Relaxed structures from a DFT study of Si on In's site at the P core of the 90° Shockley partial in InP (F-43m)

They can include metastable forms and reference structures, such as a clean host or a free molecule. Learned potentials proposed many of the starting structures, and made any amorphous part.

The defect in the dipole's cell (In287P288Si, charge +1), relaxed in r2SCAN:
576
Lattice="20.4103 -20.5032 0.021 22.9027 20.5032 -0.0398 0 0 16.707" pbc="T T T"
P 11.42 -10.669 0.023
P 28.299 -7.269 0.006
In 8.954 -6.366 0.016
P 37.687 -3.931 0.002
P 8.854 -3.811 0.015
In 3.962 -2.98 0.007
In 18.942 -2.983 -0.004
P 19.36 -0.448 -0.008
In 1.104 0.426 0.002
In 8.181 0.404 0.035
P 36.879 2.936 -0.007
P 22.068 2.995 -0.009
In 17.374 3.902 -0.004
In 24.481 3.872 -0.008
P 17.441 6.445 0.005
P 24.599 6.423 -0.004
P 31.884 6.351 0.04
In 19.831 7.283 -0.003
In 27.022 7.261 0.002
In 34.309 7.252 -0.006
P 12.649 9.791 -0.011
P 19.842 9.834 0.005
P 27.057 9.821 -0.004
In 15.046 10.616 0.032
In 22.238 10.694 -0.008
In 29.475 10.684 0.009
P 29.443 13.246 -0.014
P 22.183 13.251 -0.015
In 17.397 14.024 -0.004
In 24.59 14.103 -0.02
In 19.635 17.495 -0.031
P 3.527 -0.443 0.066
In 31.869 3.772 0.113
P 15.012 13.166 0.092
In 33.148 -3.052 0.223
In 14.542 0.597 0.195
P 33.913 -0.604 0.9
In 12.052 0.596 1.463
P 35.986 -0.627 1.736
P 12.76 -3.716 1.928
In 12.678 -6.294 2.03
In 29.605 -3.022 2.037
P 30.057 -0.5 2.008
In 40.838 0.447 2.035
In 25.365 0.458 2.01
P 11.423 3.04 2.013
In 6.753 3.895 2.03
In 13.784 3.943 2.048
In 9.063 7.279 2.027
P 22.83 20.055 2.044
P 17.621 -17.507 2.089
In 20.034 -16.649 2.094
P 19.911 -14.095 2.092
P 27.08 -14.058 2.064
In 15.035 -13.261 2.098
In 22.318 -13.244 2.091
P 15.042 -10.683 2.093
P 22.285 -10.685 2.087
P 29.446 -10.677 2.075
In 31.847 -9.876 2.072
In 10.219 -9.761 2.116
In 17.47 -9.82 2.093
In 24.682 -9.827 2.09
P 17.53 -7.252 2.096
P 24.72 -7.269 2.086
P 31.825 -7.322 2.061
P 10.236 -7.176 2.103
In 19.957 -6.4 2.088
In 27.115 -6.434 2.094
P 27.232 -3.874 2.075
P 5.221 -3.817 2.107
P 20.136 -3.84 2.085
In 36.471 -3.145 2.084
In 22.566 -2.968 2.059
In 7.646 -2.915 2.142
In 15.288 -2.925 2.058
P 15.903 -0.435 2.118
P 22.941 -0.424 2.058
In 4.779 0.429 2.131
In 18.274 0.429 2.109
P 4.389 2.976 2.07
P 18.505 2.985 2.084
P 25.709 2.996 2.064
In 35.552 3.728 2.08
In 28.169 3.807 2.068
In 20.895 3.858 2.087
P 35.511 6.321 2.07
P 21.005 6.414 2.088
P 28.25 6.376 2.079
P 13.839 6.479 2.084
In 30.68 7.238 2.133
In 16.245 7.261 2.095
In 23.404 7.283 2.088
P 16.245 9.808 2.119
P 23.438 9.841 2.084
P 30.71 9.818 2.096
In 18.636 10.661 2.095
In 25.85 10.695 2.084
P 18.584 13.215 2.096
P 25.813 13.256 2.073
In 20.971 14.085 2.077
In 28.23 14.126 2.078
P 20.829 16.641 2.058
In 23.22 17.509 2.05
In 34.216 -6.534 2.209
P 7.233 -0.377 2.253
P 33.037 2.89 2.256
P 34.1 -3.991 2.356
In 32.355 0.432 2.662
P 12.318 -0.416 3.855
In 28.829 0.423 4.046
In 37.08 0.429 3.993
P 30.632 -4.059 4.12
In 11.65 -2.883 4.089
P 26.446 -0.44 4.132
P 39.553 -0.439 4.054
In 1.127 0.43 4.15
P 14.92 2.979 4.123
P 7.873 3.107 4.14
In 39.29 3.84 4.131
In 10.263 3.94 4.11
P 10.254 6.484 4.118
P 24.43 16.645 4.144
In 19.613 17.522 4.126
P 21.224 -17.522 4.181
In 23.626 -16.665 4.183
P 16.276 -14.104 4.18
P 23.503 -14.109 4.179
In 25.898 -13.257 4.172
In 18.698 -13.247 4.179
P 11.426 -10.677 4.195
P 18.678 -10.687 4.177
P 25.851 -10.703 4.174
In 28.246 -9.88 4.169
In 13.84 -9.763 4.172
In 21.09 -9.833 4.176
P 21.143 -7.273 4.174
P 28.25 -7.335 4.176
P 13.869 -7.179 4.151
In 30.655 -6.585 4.177
In 16.321 -6.362 4.18
In 23.544 -6.406 4.173
In 9.035 -6.236 4.195
P 37.668 -3.901 4.19
P 16.451 -3.799 4.185
P 23.699 -3.849 4.164
P 9.069 -3.63 4.2
In 3.934 -2.992 4.185
In 18.922 -2.966 4.17
In 26.096 -2.983 4.165
P 3.531 -0.449 4.173
P 19.363 -0.432 4.234
In 14.713 0.405 4.195
In 21.787 0.437 4.181
P 29.362 2.938 4.185
P 22.09 2.987 4.166
P 36.847 2.97 4.151
In 17.309 3.832 4.165
In 24.504 3.861 4.159
P 17.407 6.392 4.183
P 24.619 6.42 4.167
P 31.883 6.354 4.247
In 34.315 7.241 4.166
In 12.646 7.303 4.163
In 19.801 7.251 4.176
In 27.041 7.272 4.166
P 12.629 9.85 4.162
P 19.826 9.807 4.18
P 27.086 9.841 4.165
In 15.042 10.621 4.206
In 22.223 10.677 4.173
In 29.507 10.73 4.177
P 22.172 13.235 4.166
P 29.513 13.311 4.16
In 17.385 14.046 4.184
In 24.577 14.089 4.159
In 31.853 3.779 4.339
P 15.012 13.164 4.255
In 8.356 0.588 4.381
In 32.918 -3.118 4.471
P 32.253 -0.633 5.128
In 10.842 0.591 5.652
P 30.177 -0.638 5.954
P 36.115 -0.501 6.139
In 40.812 0.43 6.146
In 29.585 -3.131 6.23
In 25.357 0.462 6.248
P 11.428 3.042 6.174
In 28.132 3.849 6.25
In 13.815 3.87 6.222
P 13.825 6.432 6.238
In 9.062 7.272 6.22
P 25.805 13.235 6.244
In 20.965 14.095 6.247
In 28.219 14.103 6.241
P 20.81 16.653 6.222
In 23.206 17.518 6.226
P 22.84 20.069 6.193
P 17.596 -17.52 6.262
In 20.016 -16.664 6.267
P 19.899 -14.106 6.27
P 27.079 -14.068 6.274
In 22.309 -13.256 6.268
In 15.075 -13.219 6.269
P 15.055 -10.654 6.257
P 22.275 -10.696 6.267
P 29.447 -10.682 6.259
In 31.846 -9.872 6.285
In 10.223 -9.764 6.283
In 17.482 -9.813 6.264
In 24.672 -9.837 6.259
P 17.535 -7.253 6.256
P 24.705 -7.281 6.262
P 31.835 -7.327 6.293
P 10.238 -7.179 6.279
In 27.103 -6.458 6.262
In 19.957 -6.404 6.261
In 12.679 -6.297 6.264
P 27.197 -3.903 6.26
P 5.2 -3.847 6.263
P 20.118 -3.849 6.255
P 12.754 -3.713 6.269
In 22.537 -2.976 6.257
In 36.493 -3.049 6.276
In 7.613 -2.922 6.264
In 15.265 -2.912 6.3
P 6.988 -0.434 6.314
P 22.956 -0.438 6.263
In 4.619 0.42 6.297
In 18.119 0.431 6.309
P 4.379 2.979 6.257
P 18.486 2.976 6.256
P 25.693 3.002 6.257
In 20.89 3.84 6.251
In 35.64 3.848 6.281
In 6.753 3.883 6.257
P 21.002 6.4 6.259
P 28.239 6.407 6.267
P 35.559 6.406 6.256
In 16.223 7.251 6.269
In 23.405 7.267 6.254
In 30.669 7.265 6.313
P 16.232 9.803 6.294
P 23.436 9.826 6.257
P 30.707 9.837 6.274
In 18.628 10.651 6.265
In 25.851 10.674 6.255
P 18.581 13.205 6.264
In 34.229 -6.528 6.364
P 15.661 -0.373 6.417
P 33.219 2.943 6.437
P 34.171 -3.982 6.474
In 33.843 0.472 6.823
P 10.572 -0.436 8.027
In 29.122 0.43 8.191
In 37.356 0.404 8.172
In 25.891 -13.208 8.346
P 25.869 -10.657 8.348
In 28.271 -9.829 8.343
P 28.302 -7.272 8.349
P 13.902 -7.228 8.329
P 16.503 -3.839 8.349
In 26.107 -2.959 8.337
In 11.276 -2.903 8.258
P 19.366 -0.451 8.346
P 39.738 -0.456 8.281
P 26.642 -0.435 8.264
In 21.765 0.441 8.329
P 36.875 2.935 8.349
P 7.931 2.982 8.323
P 22.075 2.988 8.345
P 29.395 2.965 8.321
P 14.998 3.112 8.331
In 10.29 3.895 8.275
In 17.373 3.903 8.345
In 24.489 3.867 8.342
In 39.292 3.853 8.325
P 10.251 6.445 8.301
In 12.648 7.263 8.329
In 19.83 7.284 8.347
In 34.31 7.253 8.35
P 12.635 9.813 8.347
In 22.236 10.694 8.343
P 29.444 13.245 8.34
P 22.18 13.252 8.335
In 24.588 14.102 8.331
P 24.447 16.658 8.311
In 19.62 17.491 8.324
P 21.214 -17.524 8.357
In 23.612 -16.663 8.361
P 16.279 -14.092 8.362
P 23.507 -14.102 8.357
In 18.701 -13.238 8.361
P 11.421 -10.668 8.378
P 18.675 -10.677 8.358
In 13.848 -9.797 8.354
In 21.09 -9.825 8.355
P 21.14 -7.263 8.356
In 8.955 -6.366 8.37
In 16.343 -6.393 8.352
In 23.546 -6.402 8.35
In 30.695 -6.43 8.373
P 30.77 -3.862 8.392
P 37.665 -3.927 8.362
P 8.855 -3.811 8.368
P 23.708 -3.84 8.351
In 3.959 -2.981 8.358
In 18.952 -2.987 8.358
P 3.526 -0.443 8.419
In 1.102 0.423 8.355
In 8.182 0.405 8.388
P 17.439 6.447 8.353
P 24.602 6.419 8.35
P 31.887 6.352 8.399
In 27.027 7.252 8.363
P 19.84 9.835 8.353
P 27.059 9.815 8.352
In 15.035 10.629 8.385
In 29.476 10.683 8.364
P 14.995 13.181 8.44
In 17.385 14.028 8.351
In 14.541 0.598 8.546
In 31.87 3.774 8.477
In 33.174 -3.077 8.631
P 33.921 -0.615 9.258
In 12.052 0.597 9.815
P 35.992 -0.626 10.099
P 12.76 -3.717 10.281
In 25.375 0.453 10.337
P 17.622 -17.508 10.443
In 20.035 -16.649 10.447
P 19.911 -14.095 10.446
P 27.081 -14.058 10.42
In 22.318 -13.244 10.443
P 15.041 -10.685 10.448
P 22.285 -10.685 10.441
P 29.446 -10.676 10.429
In 17.469 -9.821 10.45
In 24.682 -9.828 10.438
P 24.719 -7.27 10.437
In 19.956 -6.401 10.449
In 27.114 -6.436 10.425
In 12.678 -6.295 10.384
P 27.232 -3.877 10.429
In 15.287 -2.925 10.411
P 30.039 -0.51 10.372
P 22.946 -0.425 10.414
In 40.842 0.448 10.394
P 4.389 2.976 10.424
P 11.423 3.041 10.365
P 18.505 2.985 10.434
P 25.71 2.992 10.421
In 35.548 3.719 10.438
In 28.171 3.795 10.447
In 6.753 3.895 10.384
In 13.784 3.944 10.397
In 20.895 3.857 10.434
P 35.508 6.315 10.425
P 21.004 6.413 10.437
P 28.251 6.366 10.447
P 13.838 6.48 10.43
In 9.063 7.28 10.383
In 16.244 7.262 10.444
In 23.404 7.282 10.438
P 23.437 9.84 10.435
In 18.636 10.661 10.445
In 25.85 10.694 10.436
P 18.584 13.214 10.444
P 25.813 13.256 10.424
In 20.971 14.085 10.428
In 28.23 14.126 10.43
P 20.829 16.641 10.408
In 23.22 17.509 10.401
P 22.834 20.055 10.401
In 15.033 -13.265 10.453
In 31.847 -9.875 10.453
In 10.218 -9.762 10.471
P 17.529 -7.254 10.455
P 31.825 -7.319 10.47
P 10.236 -7.177 10.457
P 5.22 -3.817 10.458
P 20.135 -3.841 10.461
In 36.487 -3.136 10.47
In 22.565 -2.968 10.453
In 29.608 -3.036 10.488
In 7.646 -2.915 10.493
P 15.904 -0.436 10.468
In 4.779 0.429 10.484
In 18.275 0.429 10.459
In 30.679 7.236 10.489
P 16.244 9.809 10.463
P 30.709 9.816 10.452
In 34.223 -6.543 10.579
P 7.233 -0.377 10.606
P 33.032 2.863 10.62
P 34.122 -4.001 10.769
In 32.335 0.397 11.016
P 12.317 -0.416 12.206
In 37.081 0.43 12.348
In 11.648 -2.883 12.441
P 39.556 -0.438 12.412
In 28.809 0.383 12.407
P 21.226 -17.519 12.534
In 23.627 -16.661 12.537
P 16.279 -14.102 12.535
P 23.505 -14.105 12.532
In 25.899 -13.253 12.526
In 18.702 -13.243 12.533
P 11.424 -10.681 12.55
P 18.685 -10.682 12.532
P 25.853 -10.696 12.527
In 28.249 -9.885 12.524
In 13.838 -9.765 12.527
In 21.099 -9.826 12.531
P 21.159 -7.265 12.532
P 28.246 -7.332 12.519
P 13.868 -7.181 12.505
In 16.318 -6.361 12.536
In 23.562 -6.397 12.527
In 9.033 -6.236 12.548
P 16.444 -3.798 12.543
P 23.757 -3.841 12.548
In 3.936 -2.992 12.537
In 18.911 -2.962 12.532
In 26.162 -2.968 12.527
P 3.533 -0.449 12.528
P 26.422 -0.427 12.489
In 1.13 0.433 12.505
In 14.712 0.404 12.545
In 21.782 0.445 12.528
P 14.92 2.977 12.471
P 22.083 2.993 12.518
P 36.853 2.971 12.506
P 7.873 3.105 12.494
In 17.308 3.832 12.514
In 39.295 3.843 12.485
In 10.264 3.937 12.463
In 24.497 3.863 12.508
P 17.407 6.391 12.531
P 24.616 6.422 12.519
P 10.255 6.481 12.471
In 34.312 7.236 12.52
In 12.651 7.287 12.518
In 19.801 7.25 12.525
In 27.037 7.275 12.522
P 12.641 9.831 12.522
P 19.828 9.806 12.529
P 27.083 9.843 12.519
In 22.223 10.677 12.524
In 29.505 10.731 12.53
P 22.174 13.235 12.516
P 29.511 13.312 12.513
In 17.4 14.04 12.54
In 24.578 14.091 12.51
P 24.433 16.646 12.494
In 19.634 17.527 12.484
In 30.644 -6.594 12.581
P 37.696 -3.906 12.555
P 9.067 -3.631 12.552
P 19.359 -0.429 12.587
P 29.367 2.894 12.569
P 31.88 6.344 12.601
In 15.054 10.606 12.562
P 15.031 13.148 12.612
P 30.564 -4.019 12.703
In 8.356 0.586 12.734
In 31.852 3.768 12.694
In 32.93 -3.142 12.868
P 32.197 -0.694 13.526
In 10.842 0.588 14.005
P 30.105 -0.845 14.33
P 36.091 -0.505 14.482
In 40.817 0.436 14.501
P 11.429 3.038 14.528
P 22.844 20.071 14.547
P 17.604 -17.514 14.616
In 20.024 -16.655 14.62
P 19.91 -14.094 14.624
P 27.079 -14.067 14.627
In 15.075 -13.219 14.623
In 22.32 -13.237 14.621
P 15.058 -10.653 14.61
P 22.299 -10.671 14.62
P 29.449 -10.684 14.613
In 31.856 -9.901 14.642
In 10.22 -9.766 14.636
In 17.485 -9.81 14.618
In 24.699 -9.8 14.612
P 17.54 -7.25 14.61
P 10.235 -7.18 14.632
P 24.761 -7.227 14.615
In 19.963 -6.4 14.615
In 27.176 -6.415 14.616
In 12.676 -6.297 14.617
P 5.2 -3.847 14.617
P 20.126 -3.844 14.608
P 27.474 -3.794 14.612
P 12.748 -3.714 14.623
Si 29.655 -3.135 14.564
In 22.545 -2.97 14.611
In 36.517 -3.047 14.63
In 7.613 -2.922 14.618
P 22.94 -0.43 14.617
In 25.331 0.479 14.603
P 4.379 2.981 14.611
P 18.481 2.98 14.609
P 25.682 3.012 14.61
In 20.884 3.845 14.603
In 28.125 3.846 14.606
In 35.644 3.846 14.634
In 6.753 3.883 14.611
In 13.818 3.859 14.575
P 13.832 6.418 14.591
P 20.999 6.404 14.612
P 28.237 6.403 14.619
P 35.558 6.403 14.61
In 16.229 7.242 14.623
In 9.064 7.267 14.573
In 23.401 7.269 14.606
P 16.243 9.793 14.649
P 23.434 9.828 14.61
P 30.704 9.836 14.626
In 18.636 10.645 14.619
In 25.847 10.679 14.607
P 18.594 13.198 14.619
P 25.804 13.239 14.597
In 20.974 14.094 14.602
In 28.219 14.104 14.595
P 20.826 16.653 14.578
In 23.218 17.521 14.58
P 31.861 -7.353 14.652
In 34.256 -6.553 14.723
In 15.255 -2.909 14.653
P 6.989 -0.435 14.668
In 4.62 0.422 14.651
In 18.115 0.435 14.661
In 30.666 7.264 14.664
P 34.206 -4.009 14.838
P 15.657 -0.372 14.769
P 33.222 2.934 14.784
In 33.817 0.463 15.184
P 10.572 -0.436 16.382
P 30.687 -3.803 16.51
In 37.344 0.403 16.515
In 11.274 -2.902 16.614
P 39.73 -0.454 16.628
P 26.608 -0.417 16.622
In 29.077 0.397 16.567
In 10.29 3.891 16.628
P 21.216 -17.522 16.711
In 23.614 -16.659 16.714
P 16.283 -14.089 16.715
P 23.509 -14.098 16.71
In 18.705 -13.234 16.714
In 25.891 -13.204 16.698
P 18.683 -10.671 16.71
P 25.871 -10.65 16.703
In 13.847 -9.797 16.706
In 21.099 -9.818 16.707
In 28.274 -9.834 16.697
P 21.157 -7.255 16.705
P 13.901 -7.227 16.681
In 16.341 -6.391 16.703
In 23.565 -6.393 16.703
In 30.68 -6.424 16.681
P 16.497 -3.838 16.698
P 23.768 -3.831 16.673
In 26.176 -2.945 16.681
In 21.756 0.45 16.686
P 29.398 2.934 16.653
P 7.93 2.981 16.676
P 14.998 3.111 16.688
In 39.296 3.856 16.678
P 10.253 6.44 16.655
In 12.654 7.244 16.681
P 24.45 16.659 16.669
